Relaxed crystal structures

KPtSn3 (I4mm), relaxed in r2SCAN:
{"group": "I4mm", "cell": {"a": 4.892, "c": 11.234}, "sites": [["K", "2a", 0, 0, 0], ["Pt", "2a", 0, 0, 0.3543], ["Sn", "2a", 0, 0, 0.5879], ["Sn", "4b", 0, 0.5, 0.2544]]}

RbCuSn3 (I4mm), relaxed in r2SCAN:
{"group": "I4mm", "cell": {"a": 4.85, "c": 11.513}, "sites": [["Rb", "2a", 0, 0, 0], ["Cu", "2a", 0, 0, 0.363], ["Sn", "2a", 0, 0, 0.5952], ["Sn", "4b", 0, 0.5, 0.2585]]}
